Relaxed structures from a DFT study of interstitial Ni at the 90° Shockley partial in Si (Fd-3m)

They can include metastable forms and reference structures, such as a clean host or a free molecule. Learned potentials proposed many of the starting structures, and made any amorphous part.

The defect in the dipole's cell (NiSi576), relaxed in r2SCAN:
577
Lattice="18.8602 -18.9094 0.0129 21.0645 18.9094 -0.0214 0 0 15.3992" pbc="T T T"
Si 19.644 -16.149 0.019
Si 21.831 -15.348 0.019
Si 15.078 -12.993 0.014
Si 21.741 -12.991 0.014
Si 17.298 -12.2 0.016
Si 23.925 -12.162 0.012
Si 10.55 -9.865 0.017
Si 17.265 -9.835 0.013
Si 23.9 -9.82 0.008
Si 19.49 -9.051 0.011
Si 19.519 -6.691 0.011
Si 26.128 -6.7 0
Si 8.259 -5.884 0.01
Si 15.07 -5.896 0.005
Si 21.747 -5.903 0.008
Si 28.34 -5.933 0.022
Si 28.384 -3.588 0.029
Si 15.167 -3.53 0.004
Si 21.849 -3.544 0.008
Si 3.68 -2.758 0.02
Si 17.44 -2.756 0.004
Si 24.084 -2.756 0
Si 17.736 -0.406 0.013
Si 1.084 0.397 0.03
Si 19.974 0.398 -0.006
Si 20.252 2.748 0.003
Si 34.029 2.71 0.01
Si 7.342 2.79 0.002
Si 13.743 2.895 0.016
Si 22.499 3.544 0
Si 15.952 3.606 0.006
Si 36.236 3.552 0.003
Si 29.364 5.819 0.024
Si 16.015 5.941 0.009
Si 22.617 5.902 0.004
Si 31.611 6.643 -0.001
Si 18.226 6.711 0.002
Si 24.862 6.678 0.007
Si 24.893 9.045 0.003
Si 11.644 9.063 -0.009
Si 18.248 9.057 0.004
Si 13.849 9.826 0.024
Si 20.456 9.85 -0.002
Si 27.129 9.826 0.015
Si 20.422 12.205 -0.004
Si 27.103 12.202 0.002
Si 16.02 12.943 -0.012
Si 22.631 12.995 -0.005
Si 22.537 15.353 -0.008
Si 18.105 16.135 -0.012
Si 30.599 -2.858 0.143
Si 3.349 -0.399 0.081
Si 7.63 0.427 0.072
Si 29.332 3.417 0.057
Si 13.827 12.159 0.056
Si 13.348 0.613 0.263
Si 31.159 -0.617 0.629
Si 11.135 0.616 1.255
Si 33.345 -0.6 1.661
Si 11.719 -3.424 1.806
Si 10.579 2.868 1.76
Si 16.329 -16.144 1.943
Si 18.529 -15.344 1.945
Si 18.427 -12.988 1.939
Si 25.026 -12.96 1.923
Si 13.908 -12.246 1.938
Si 20.633 -12.198 1.937
Si 13.898 -9.856 1.93
Si 20.599 -9.842 1.933
Si 27.188 -9.82 1.907
Si 16.137 -9.058 1.94
Si 29.406 -9.095 1.926
Si 9.432 -9.043 1.943
Si 22.806 -9.044 1.934
Si 29.4 -6.775 1.933
Si 16.168 -6.683 1.941
Si 22.832 -6.695 1.932
Si 9.435 -6.638 1.931
Si 18.414 -5.906 1.937
Si 25.047 -5.915 1.925
Si 11.687 -5.824 1.869
Si 25.132 -3.565 1.927
Si 4.834 -3.536 1.949
Si 18.516 -3.543 1.94
Si 33.749 -2.891 1.927
Si 20.767 -2.752 1.93
Si 14.056 -2.701 1.908
Si 21.042 -0.401 1.913
Si 27.584 -0.446 1.888
Si 23.312 0.388 1.863
Si 37.711 0.404 1.915
Si 23.602 2.738 1.912
Si 4.078 2.76 1.934
Si 16.965 2.756 1.936
Si 32.755 3.405 1.923
Si 19.19 3.547 1.932
Si 25.887 3.49 1.904
Si 6.228 3.607 1.905
Si 12.712 3.73 1.921
Si 32.736 5.813 1.917
Si 19.297 5.902 1.929
Si 25.988 5.866 1.921
Si 12.736 6.037 1.931
Si 14.95 6.74 1.934
Si 21.521 6.697 1.928
Si 8.344 6.767 1.862
Si 28.268 9.025 1.939
Si 14.954 9.067 1.945
Si 21.555 9.057 1.926
Si 17.153 9.848 1.928
Si 23.781 9.845 1.926
Si 17.118 12.19 1.926
Si 23.755 12.21 1.924
Si 19.309 12.989 1.922
Si 25.979 13.007 1.927
Si 19.211 15.34 1.914
Si 21.397 16.143 1.915
Si 21.082 18.502 1.926
Si 31.592 -6.009 2.019
Si 27.347 -2.799 1.956
Si 7.057 -2.707 1.957
Si 14.528 -0.373 2.009
Si 4.48 0.413 2.001
Si 16.746 0.402 1.961
Si 30.423 2.652 2.022
Si 28.254 6.624 1.961
Si 31.575 -3.683 2.078
Si 6.793 -0.34 2.107
Si 29.785 0.295 2.24
Si 11.233 -0.342 3.462
Si 34.249 0.341 3.681
Si 9.469 3.683 3.695
Si 26.091 -9.07 3.839
Si 12.779 -9.029 3.847
Si 12.793 -6.63 3.825
Si 24.071 -2.762 3.848
Si 10.659 -2.649 3.754
Si 24.292 -0.406 3.823
Si 36.564 -0.414 3.783
Si 1.104 0.404 3.846
Si 26.509 0.372 3.786
Si 33.989 2.71 3.83
Si 13.685 2.783 3.827
Si 22.517 3.54 3.844
Si 36.215 3.533 3.838
Si 22.627 5.904 3.847
Si 9.451 6.008 3.764
Si 24.875 6.682 3.844
Si 18.237 9.039 3.85
Si 24.91 9.059 3.846
Si 20.413 12.195 3.847
Si 27.147 12.25 3.847
Si 22.62 12.985 3.846
Si 22.519 15.341 3.84
Si 18.108 16.148 3.837
Si 19.651 -16.146 3.869
Si 21.836 -15.342 3.87
Si 15.07 -13.009 3.859
Si 21.737 -12.992 3.863
Si 17.293 -12.212 3.862
Si 23.929 -12.194 3.857
Si 10.55 -9.869 3.864
Si 23.892 -9.851 3.856
Si 17.265 -9.847 3.859
Si 19.49 -9.06 3.858
Si 19.521 -6.7 3.857
Si 26.093 -6.742 3.85
Si 28.309 -6.039 3.855
Si 15.055 -5.868 3.864
Si 21.745 -5.906 3.856
Si 8.322 -5.805 3.864
Si 28.327 -3.731 3.866
Si 21.845 -3.55 3.851
Si 34.819 -3.613 3.876
Si 15.127 -3.492 3.87
Si 8.31 -3.389 3.854
Si 3.655 -2.767 3.864
Si 17.42 -2.742 3.866
Si 3.336 -0.407 3.87
Si 17.721 -0.393 3.921
Si 13.43 0.426 3.901
Si 19.992 0.396 3.872
Si 20.267 2.748 3.854
Si 26.939 2.707 3.866
Si 7.296 2.892 3.857
Si 15.901 3.555 3.857
Si 29.374 5.829 3.917
Si 15.993 5.906 3.859
Si 31.626 6.636 3.856
Si 18.208 6.689 3.852
Si 11.643 6.773 3.852
Si 11.639 9.093 3.858
Si 13.856 9.817 3.876
Si 20.445 9.838 3.851
Si 27.151 9.857 3.855
Si 13.841 12.14 3.908
Si 16.02 12.955 3.86
Si 30.467 -2.874 4.016
Si 29.25 3.45 3.955
Si 7.704 0.602 4.123
Ni 30.341 1.471 4.089
Si 29.853 -0.671 4.611
Si 9.908 0.607 5.124
Si 27.652 -0.633 5.552
Si 10.446 2.851 5.628
Si 11.709 -3.434 5.739
Si 33.417 -0.444 5.712
Si 37.697 0.395 5.704
Si 8.358 6.748 5.714
Si 21.103 18.51 5.742
Si 16.305 -16.154 5.788
Si 18.512 -15.357 5.793
Si 18.416 -12.998 5.791
Si 25.025 -12.945 5.796
Si 13.955 -12.194 5.785
Si 20.624 -12.209 5.789
Si 20.587 -9.854 5.787
Si 13.922 -9.822 5.772
Si 27.195 -9.829 5.76
Si 22.794 -9.064 5.78
Si 29.4 -9.065 5.794
Si 9.43 -9.048 5.79
Si 16.156 -9.042 5.782
Si 16.183 -6.677 5.778
Si 22.812 -6.719 5.782
Si 29.398 -6.744 5.802
Si 9.434 -6.646 5.786
Si 25.021 -5.953 5.776
Si 31.602 -6.001 5.842
Si 18.427 -5.903 5.781
Si 11.681 -5.831 5.764
Si 4.818 -3.553 5.78
Si 25.074 -3.62 5.779
Si 18.531 -3.545 5.779
Si 27.28 -2.916 5.775
Si 20.78 -2.751 5.779
Si 33.709 -2.802 5.783
Si 7.027 -2.71 5.771
Si 14.017 -2.695 5.818
Si 21.06 -0.402 5.79
Si 4.319 0.407 5.821
Si 16.587 0.408 5.845
Si 23.298 0.402 5.772
Si 16.953 2.75 5.784
Si 4.081 2.772 5.783
Si 23.587 2.752 5.782
Si 19.187 3.54 5.777
Si 25.856 3.53 5.783
Si 32.904 3.534 5.804
Si 6.237 3.629 5.8
Si 12.659 3.584 5.754
Si 12.704 5.929 5.762
Si 19.295 5.899 5.776
Si 25.972 5.894 5.78
Si 32.803 5.899 5.781
Si 14.916 6.697 5.784
Si 21.523 6.688 5.773
Si 28.232 6.662 5.811
Si 14.937 9.036 5.798
Si 21.555 9.049 5.773
Si 28.259 9.048 5.787
Si 17.145 9.817 5.776
Si 23.781 9.833 5.772
Si 17.12 12.159 5.772
Si 23.751 12.198 5.768
Si 19.305 12.988 5.77
Si 25.972 12.992 5.77
Si 19.215 15.345 5.765
Si 21.403 16.146 5.766
Si 31.58 -3.678 5.892
Si 6.527 -0.375 5.883
Si 14.265 -0.333 5.947
Si 30.695 2.726 5.959
Si 31.252 0.383 6.172
Si 9.814 -0.373 7.309
Si 10.408 -2.681 7.596
Si 24.439 -0.413 7.645
Si 26.756 0.327 7.556
Si 34.518 0.37 7.598
Si 9.465 3.676 7.587
Si 9.443 5.998 7.641
Si 19.644 -16.15 7.719
Si 21.832 -15.348 7.719
Si 15.079 -12.993 7.717
Si 21.741 -12.991 7.714
Si 17.299 -12.199 7.718
Si 23.925 -12.162 7.712
Si 10.55 -9.863 7.718
Si 17.265 -9.834 7.713
Si 23.9 -9.82 7.708
Si 12.787 -9.051 7.698
Si 19.49 -9.051 7.712
Si 26.107 -9.04 7.685
Si 12.814 -6.666 7.675
Si 19.519 -6.691 7.712
Si 26.127 -6.7 7.7
Si 8.259 -5.884 7.71
Si 15.07 -5.895 7.705
Si 21.746 -5.903 7.709
Si 28.34 -5.934 7.723
Si 28.383 -3.589 7.732
Si 34.81 -3.635 7.686
Si 8.185 -3.511 7.698
Si 15.167 -3.529 7.704
Si 21.848 -3.544 7.71
Si 3.68 -2.758 7.719
Si 17.441 -2.756 7.705
Si 24.082 -2.756 7.703
Si 17.737 -0.406 7.713
Si 36.727 -0.411 7.663
Si 1.084 0.396 7.728
Si 19.975 0.398 7.695
Si 20.255 2.748 7.707
Si 27.013 2.688 7.662
Si 34.039 2.71 7.724
Si 7.341 2.79 7.701
Si 13.743 2.895 7.716
Si 22.503 3.544 7.708
Si 15.953 3.606 7.707
Si 36.243 3.552 7.712
Si 29.364 5.829 7.724
Si 16.016 5.941 7.708
Si 22.617 5.902 7.704
Si 31.613 6.645 7.702
Si 11.647 6.74 7.682
Si 18.226 6.711 7.703
Si 24.862 6.678 7.708
Si 24.893 9.045 7.704
Si 11.644 9.062 7.69
Si 18.248 9.057 7.704
Si 13.849 9.826 7.724
Si 20.456 9.849 7.698
Si 27.129 9.827 7.715
Si 20.422 12.205 7.695
Si 27.103 12.203 7.701
Si 16.022 12.94 7.689
Si 22.631 12.994 7.695
Si 22.537 15.353 7.692
Si 18.105 16.134 7.689
Si 30.595 -2.848 7.849
Si 3.35 -0.399 7.78
Si 7.63 0.427 7.771
Si 29.318 3.432 7.759
Si 13.827 12.159 7.756
Si 13.348 0.613 7.962
Si 31.137 -0.607 8.361
Si 11.135 0.616 8.954
Si 33.341 -0.6 9.363
Si 11.719 -3.424 9.506
Si 10.578 2.868 9.459
Si 16.337 -16.145 9.647
Si 18.534 -15.343 9.647
Si 18.428 -12.987 9.64
Si 25.026 -12.96 9.622
Si 13.901 -12.254 9.639
Si 20.634 -12.197 9.637
Si 13.895 -9.861 9.63
Si 20.6 -9.841 9.633
Si 27.188 -9.82 9.606
Si 16.134 -9.061 9.64
Si 29.406 -9.097 9.626
Si 9.432 -9.041 9.644
Si 22.808 -9.042 9.634
Si 29.401 -6.777 9.632
Si 16.167 -6.685 9.641
Si 22.835 -6.692 9.632
Si 9.435 -6.636 9.631
Si 18.413 -5.907 9.638
Si 25.05 -5.911 9.626
Si 11.687 -5.823 9.569
Si 25.139 -3.559 9.628
Si 4.834 -3.536 9.648
Si 18.516 -3.543 9.641
Si 33.747 -2.892 9.626
Si 20.766 -2.752 9.631
Si 14.056 -2.7 9.608
Si 21.04 -0.4 9.615
Si 27.609 -0.431 9.591
Si 23.311 0.389 9.568
Si 37.715 0.404 9.612
Si 23.618 2.739 9.618
Si 4.078 2.76 9.634
Si 16.964 2.756 9.637
Si 32.737 3.386 9.63
Si 19.19 3.547 9.634
Si 25.913 3.489 9.616
Si 6.229 3.607 9.605
Si 12.711 3.73 9.621
Si 32.725 5.801 9.622
Si 19.297 5.902 9.629
Si 25.989 5.866 9.621
Si 12.735 6.037 9.63
Si 14.95 6.739 9.634
Si 21.522 6.698 9.628
Si 8.344 6.767 9.562
Si 28.268 9.029 9.639
Si 14.954 9.066 9.644
Si 21.555 9.058 9.626
Si 17.154 9.847 9.629
Si 23.781 9.845 9.626
Si 17.118 12.19 9.627
Si 23.755 12.21 9.623
Si 19.31 12.989 9.622
Si 25.979 13.007 9.626
Si 19.212 15.339 9.613
Si 21.398 16.143 9.615
Si 21.085 18.502 9.625
Si 31.593 -6.009 9.718
Si 27.355 -2.788 9.658
Si 7.057 -2.707 9.656
Si 14.528 -0.372 9.709
Si 4.481 0.413 9.7
Si 16.745 0.402 9.66
Si 30.386 2.645 9.736
Si 28.252 6.629 9.662
Si 31.572 -3.684 9.781
Si 6.793 -0.34 9.806
Si 29.808 0.338 10.021
Si 11.233 -0.342 11.162
Si 34.264 0.339 11.374
Si 9.469 3.683 11.395
Si 26.091 -9.07 11.539
Si 12.777 -9.031 11.547
Si 26.093 -6.743 11.55
Si 12.792 -6.631 11.525
Si 24.073 -2.76 11.548
Si 10.658 -2.648 11.453
Si 24.292 -0.406 11.525
Si 36.573 -0.415 11.483
Si 1.106 0.404 11.545
Si 26.511 0.368 11.481
Si 33.99 2.704 11.529
Si 13.683 2.783 11.527
Si 22.523 3.54 11.545
Si 36.214 3.533 11.536
Si 22.629 5.904 11.547
Si 9.451 6.007 11.464
Si 24.877 6.681 11.545
Si 18.237 9.039 11.55
Si 24.911 9.058 11.546
Si 20.413 12.195 11.547
Si 27.146 12.251 11.547
Si 22.62 12.985 11.546
Si 22.519 15.341 11.54
Si 18.109 16.146 11.536
Si 19.655 -16.146 11.57
Si 21.839 -15.342 11.571
Si 15.068 -13.01 11.559
Si 21.738 -12.992 11.562
Si 17.291 -12.213 11.562
Si 23.929 -12.194 11.557
Si 10.548 -9.871 11.564
Si 23.892 -9.852 11.555
Si 17.264 -9.848 11.559
Si 19.489 -9.06 11.558
Si 19.521 -6.7 11.557
Si 28.308 -6.042 11.553
Si 15.054 -5.87 11.564
Si 21.745 -5.905 11.556
Si 8.322 -5.804 11.564
Si 28.33 -3.735 11.563
Si 21.847 -3.55 11.552
Si 34.817 -3.61 11.575
Si 15.126 -3.492 11.569
Si 8.31 -3.389 11.554
Si 3.656 -2.768 11.564
Si 17.419 -2.743 11.566
Si 3.337 -0.407 11.57
Si 17.719 -0.393 11.621
Si 13.429 0.426 11.6
Si 19.989 0.397 11.572
Si 20.27 2.748 11.554
Si 26.986 2.696 11.577
Si 7.296 2.892 11.556
Si 15.899 3.555 11.556
Si 29.358 5.82 11.617
Si 15.993 5.907 11.558
Si 31.61 6.633 11.555
Si 18.208 6.689 11.552
Si 11.643 6.773 11.551
Si 11.639 9.092 11.558
Si 13.857 9.816 11.575
Si 20.445 9.839 11.551
Si 27.151 9.858 11.556
Si 13.842 12.138 11.605
Si 16.02 12.957 11.56
Si 30.464 -2.872 11.719
Si 29.325 3.42 11.684
Si 7.704 0.602 11.823
Si 29.905 -0.622 12.226
Si 9.907 0.607 12.824
Si 27.693 -0.618 13.227
Si 10.445 2.851 13.328
Si 11.709 -3.434 13.439
Si 33.424 -0.43 13.405
Si 37.702 0.396 13.403
Si 8.358 6.748 13.414
Si 21.106 18.51 13.442
Si 16.307 -16.154 13.485
Si 18.514 -15.356 13.491
Si 18.417 -12.997 13.489
Si 25.025 -12.945 13.496
Si 13.943 -12.206 13.483
Si 20.625 -12.207 13.488
Si 20.589 -9.852 13.486
Si 13.916 -9.83 13.47
Si 27.195 -9.829 13.459
Si 22.797 -9.06 13.479
Si 29.401 -9.066 13.493
Si 9.43 -9.048 13.49
Si 16.152 -9.047 13.481
Si 16.18 -6.68 13.478
Si 22.817 -6.714 13.481
Si 29.398 -6.744 13.501
Si 9.434 -6.647 13.486
Si 31.603 -6.005 13.539
Si 18.425 -5.905 13.48
Si 25.027 -5.945 13.475
Si 11.681 -5.832 13.463
Si 4.819 -3.553 13.48
Si 25.087 -3.61 13.477
Si 18.53 -3.547 13.479
Si 27.296 -2.9 13.467
Si 20.78 -2.752 13.478
Si 33.705 -2.794 13.48
Si 7.027 -2.71 13.471
Si 14.016 -2.695 13.518
Si 21.059 -0.402 13.489
Si 4.319 0.407 13.522
Si 16.586 0.408 13.545
Si 23.296 0.402 13.47
Si 16.951 2.75 13.482
Si 4.083 2.772 13.483
Si 23.599 2.752 13.48
Si 19.184 3.54 13.473
Si 25.876 3.524 13.483
Si 32.861 3.508 13.487
Si 6.239 3.629 13.501
Si 12.658 3.584 13.454
Si 12.704 5.929 13.462
Si 19.295 5.898 13.476
Si 25.974 5.891 13.481
Si 32.787 5.881 13.475
Si 14.916 6.697 13.484
Si 21.523 6.689 13.473
Si 28.231 6.661 13.512
Si 14.937 9.036 13.498
Si 21.555 9.049 13.473
Si 28.259 9.047 13.488
Si 17.144 9.818 13.476
Si 23.781 9.833 13.472
Si 17.12 12.16 13.471
Si 23.751 12.198 13.468
Si 19.305 12.988 13.47
Si 25.972 12.992 13.47
Si 19.215 15.345 13.464
Si 21.404 16.146 13.466
Si 31.581 -3.683 13.587
Si 6.527 -0.375 13.583
Si 14.264 -0.334 13.646
Si 30.638 2.675 13.593
Si 31.24 0.369 13.853
Si 9.814 -0.374 15.009
Si 26.763 0.323 15.24
Si 10.408 -2.682 15.296
Si 24.443 -0.413 15.337
Si 34.522 0.374 15.298
Si 9.466 3.676 15.287
Si 9.443 5.998 15.341
Si 12.786 -9.052 15.397
Si 26.108 -9.039 15.384
Si 12.814 -6.667 15.374
Si 34.808 -3.631 15.382
Si 8.185 -3.511 15.398
Si 36.729 -0.409 15.361
Si 27.02 2.684 15.372
Si 11.647 6.741 15.382
